Relaxed structures: Cmcm NaAlF4(010) on Pnma GdAlO3(100)

2 cells of NaAlF4(010) on 1 of GdAlO3(100), with [001] along [001]; the film is strained by +2.6% and +0.0% in the plane and −0.8% along its normal. The learned potential PET-MAD placed the film on the substrate, for up to three pairs of terminations. DFT then relaxed up to 6 Å on each side of the interface, with the rest of the substrate held and the rest of the film rigid, and the same atoms of each slab alone.

The interface (26 Al, 48 F, 14 Gd, 12 Na and 42 O atoms), relaxed in r2SCAN+rVV10:
142
Lattice="5.2143 0 0 0 7.4027 0 0 0 53.76" pbc="T T F"
O 3.56 0.119 7.231
O 3.559 3.584 7.228
Gd 2.772 5.554 7.91
O 0.436 1.851 7.961
Al 5.09 0.094 8.228
Al 5.089 3.608 8.227
O 4.982 5.552 8.184
Gd 2.644 1.854 8.287
O 1.509 3.995 9.171
O 1.51 7.107 9.172
O 4.163 0.312 9.774
O 4.161 3.387 9.772
Gd 0.113 5.552 10.508
O 2.172 1.851 10.668
Al 2.604 0.015 10.764
Al 2.604 3.687 10.764
O 3.027 5.552 10.845
Gd 5.171 1.851 11.069
O 1.098 4.015 11.882
O 1.098 7.088 11.882
O 3.677 0.315 12.335
O 3.678 3.385 12.333
Gd 2.558 5.552 13.2
O 0.397 1.851 13.333
Al 0 0 13.415
Al 0 3.701 13.415
O 4.817 5.552 13.497
Gd 2.657 1.851 13.63
O 1.489 4.001 14.545
O 1.489 7.103 14.545
O 4.096 0.3 14.924
O 4.096 3.401 14.924
Gd 0.05 5.552 15.839
O 2.21 1.851 15.972
Al 2.607 0 16.054
Al 2.607 3.701 16.054
O 3.004 5.552 16.136
Gd 5.165 1.851 16.269
O 1.118 4.001 17.184
O 1.118 7.103 17.184
O 3.725 0.3 17.563
O 3.725 3.401 17.563
Gd 2.558 5.552 18.478
O 0.397 1.851 18.611
Al 0 0 18.693
Al 0 3.701 18.693
O 4.817 5.552 18.775
Gd 2.657 1.851 18.908
O 1.51 3.998 19.799
O 1.51 7.107 19.799
O 4.104 0.291 20.233
O 4.104 3.412 20.233
Gd 0.037 5.553 21.063
O 2.225 1.851 21.275
Al 2.607 3.707 21.358
Al 2.607 7.399 21.358
O 3.002 5.553 21.452
Gd 5.129 1.852 21.603
O 1.07 3.984 22.364
O 1.07 7.122 22.364
O 3.699 0.289 22.976
O 3.699 3.415 22.975
Al 0.117 3.782 23.877
Gd 2.575 5.555 23.854
Al 0.117 7.326 23.877
O 0.238 1.853 23.956
O 4.81 5.554 24.102
Gd 2.505 1.854 24.37
O 1.588 3.833 24.931
O 1.587 7.278 24.931
F 2.996 1.862 26.738
F 2.931 5.571 26.883
Na 1.521 3.794 27.121
Na 1.516 7.341 27.122
F 0.273 1.869 27.167
F 0.231 5.566 27.2
Al 4.076 1.869 28.183
Al 4.051 5.571 28.203
F 3.988 0.037 28.28
F 3.979 3.7 28.277
F 2.589 1.87 29.323
F 2.616 5.576 29.392
F 5.204 1.875 29.602
F 5.202 5.571 29.612
F 1.435 0.027 30.678
Al 1.411 1.874 30.744
F 1.439 3.721 30.678
Al 1.409 5.575 30.754
F 0.174 1.875 32.003
F 2.67 1.875 32.005
F 0.174 5.576 32.003
F 2.67 5.576 32.005
Na 4.03 0.024 32.324
Na 4.03 3.725 32.324
Na 1.422 1.874 33.969
Na 1.422 5.575 33.969
F 0.063 0.021 34.29
F 2.78 0.024 34.292
F 0.063 3.723 34.29
F 2.78 3.726 34.292
Al 4.03 0.023 35.545
Al 4.03 3.724 35.545
F 4.028 1.875 35.605
F 4.028 5.576 35.605
F 0.121 0.024 36.805
F 2.73 0.022 36.812
F 0.121 3.725 36.805
F 2.73 3.723 36.812
F 1.421 1.875 38.01
F 1.421 5.577 38.01
Al 1.423 0.024 38.071
Al 1.423 3.725 38.071
F 0.174 0.024 39.325
F 2.67 0.024 39.326
F 0.174 3.725 39.325
F 2.67 3.726 39.326
Na 4.03 1.875 39.645
Na 4.03 5.576 39.645
Na 1.422 0.023 41.29
Na 1.422 3.725 41.29
F 0.063 1.872 41.611
F 2.78 1.875 41.614
F 0.063 5.573 41.611
F 2.78 5.576 41.614
F 4.029 0.023 42.929
Al 4.03 1.873 42.864
F 4.029 3.725 42.929
Al 4.03 5.575 42.864
F 0.124 1.872 44.131
F 2.727 1.873 44.137
F 0.124 5.574 44.131
F 2.727 5.574 44.137
F 1.42 0.02 45.347
F 1.42 3.722 45.347
Al 1.423 1.87 45.437
Al 1.423 5.572 45.437
Na 4.029 0.022 46.606
F 0.142 1.871 46.632
F 2.699 1.872 46.634
Na 4.029 3.723 46.606
F 0.142 5.572 46.632
F 2.699 5.573 46.634

The strained slab of Cmcm NaAlF4(010) alone (12 Al, 48 F and 12 Na atoms), relaxed in r2SCAN+rVV10:
72
Lattice="5.2143 0 0 0 7.4027 0 0 0 33.6" pbc="T T F"
Na 1.517 0.01 7.015
F 0.087 1.768 6.976
F 2.749 1.953 6.981
Na 1.318 3.709 7.002
F 2.749 5.462 6.981
F 0.087 5.652 6.978
Al 4.027 1.858 8.174
Al 4.027 5.558 8.173
F 3.869 0.006 8.257
F 4.185 3.709 8.264
F 0.115 1.777 9.471
F 2.73 1.933 9.477
F 2.733 5.483 9.479
F 0.116 5.64 9.473
F 1.478 0.007 10.679
Al 1.421 1.857 10.742
F 1.357 3.709 10.673
Al 1.421 5.559 10.742
F 0.171 1.857 11.993
F 2.667 1.857 11.995
F 0.171 5.558 11.993
F 2.667 5.558 11.995
Na 4.027 0.006 12.314
Na 4.027 3.708 12.314
Na 1.419 1.856 13.959
Na 1.419 5.558 13.959
F 0.06 0.003 14.28
F 2.777 0.006 14.282
F 0.06 3.705 14.28
F 2.777 3.708 14.282
Al 4.027 0.005 15.535
Al 4.027 3.706 15.535
F 4.025 1.857 15.595
F 4.025 5.558 15.595
F 0.118 0.006 16.795
F 2.727 0.004 16.802
F 0.118 3.708 16.795
F 2.727 3.705 16.802
F 1.418 1.857 18
F 1.418 5.559 18
Al 1.42 0.006 18.061
Al 1.42 3.707 18.061
F 0.171 0.006 19.315
F 2.667 0.006 19.316
F 0.171 3.707 19.315
F 2.667 3.708 19.316
Na 4.027 1.857 19.636
Na 4.027 5.558 19.636
Na 1.419 0.005 21.281
Na 1.419 3.707 21.281
F 0.06 1.854 21.601
F 2.777 1.857 21.604
F 0.06 5.555 21.601
F 2.777 5.558 21.604
F 4.026 0.005 22.919
Al 4.028 1.856 22.854
F 4.026 3.707 22.919
Al 4.028 5.557 22.854
F 0.121 1.854 24.121
F 2.724 1.855 24.127
F 0.121 5.556 24.121
F 2.724 5.557 24.127
F 1.417 0.002 25.337
F 1.417 3.704 25.337
Al 1.42 1.853 25.427
Al 1.42 5.554 25.427
Na 4.026 0.004 26.596
F 0.139 1.853 26.622
F 2.696 1.854 26.624
Na 4.026 3.705 26.596
F 0.139 5.554 26.622
F 2.696 5.555 26.624
